MgP2O6 (P-31m)

This crystal was modelled from MgAs2O6 (P-31m; itself a constructed crystal) by replacing As by P.

How was it computed?
VASP relaxed the cell in r2SCAN, with PBE PAW potentials (O, Mg, P), a 520 eV cutoff, Gaussian smearing of 0.02 eV. That geometry also served for the hybrid HSE06 (VASP).

Computing times, on virtual CPUs of a shared Intel Xeon server
Method | k-points | One run
r2SCAN (VASP) | 6×6×6 | 1.7 min on 1 CPU
r2SCAN+D4 (VASP) | 6×6×6 | 2.4 min on 1 CPU
HSE12s (VASP) | 4×4×3 | 6.6 min on 1 CPU
HSE06 (VASP) | 4×4×3 | 6.1 min on 1 CPU
HSE06+BSE (VASP) | 9×9×8 | 32 min on 16 CPUs
One run is the wall time to compute the 9-atom cell from scratch, at fixed geometry with those k-points, plus any analysis of its bands, orbitals and charges, which differs between methods. The time of a method with +BSE in its name includes its semilocal bands and screening, but not the run whose gap it borrows.

The formation energy's elemental references include orthorhombic P. For the thermal conductivity, force constants were fitted to randomly displaced supercells, with k-meshes of their own, for the phonons' Boltzmann equation with three-phonon, four-phonon and isotope scattering. The crystal is perfect, ordered and at its 0 K volume, and conduction and scattering by electrons are left out. With r2SCAN or PBEsol, half of about 90 measured crystals came within a fifth and nine in ten within a factor of 2, not counting the softest and most anharmonic, for which no value is given. Where no program gave Born charges under r2SCAN, PBEsol's were used, which in eleven tests changed a value by up to 4%. A learned potential lacks long-range dipole forces, and is typically 10 to 25% from DFT.

Where are the atoms?
The crystal is trigonal (P-31m). Its primitive cell in extended XYZ format, in Å:
9
Lattice="4.4664 0 0 -2.2332 3.868 0 0 0 4.485" pbc="T T T"
O 1.656 0 1.303
O 2.81 0 3.182
O -0.828 1.434 1.303
O -1.405 2.434 3.182
O 1.405 2.434 1.303
O 0.828 1.434 3.182
Mg 0 0 0
P 0 2.579 2.243
P 2.233 1.289 2.243

What does the calculation predict?
Property | Method and value
Band gap (eV) | r2SCAN gives 7.06, HSE06 gives 8.33
Formation energy (eV/atom) | r2SCAN gives −2.442
Volume per atom (Å³) | r2SCAN gives 8.61
Mean lattice thermal conductivity at 300 K (W/(m K)) | r2SCAN gives 36.6

In r2SCAN the gap is indirect; the valence edge is mainly O p; the conduction edge is mainly O s and P s. Excitons were added by the Bethe-Salpeter equation (HSE06+BSE, in VASP), on PBEsol bands moved rigidly to the gap of HSE06. In tests, such excitons' binding energies lay up to 35% above those of published calculations. The ions are held still. In a polar crystal their screening weakens the real binding, at times severalfold if it is well under 1 eV. The equation's k-mesh and limited bands can put its refractive index 5% off, or 10% near the absorption edge. HSE06's gap is often 1 to 3 eV too narrow in a wide-gap crystal, and about 1 eV in a thin film, which puts the excitons too low by as much, and an index up to 15% too high. In HSE06+BSE, the lowest direct exciton's binding energy is 0.68 eV, the lowest bright exciton's energy is 7.97 eV and the mean refractive index at 589 nm is 1.78. The binding energy counts from the smallest direct gap, and that exciton is dark or weak.

What is known of its stability?
At 0 K, r2SCAN finds no imaginary vibration at the zone centre.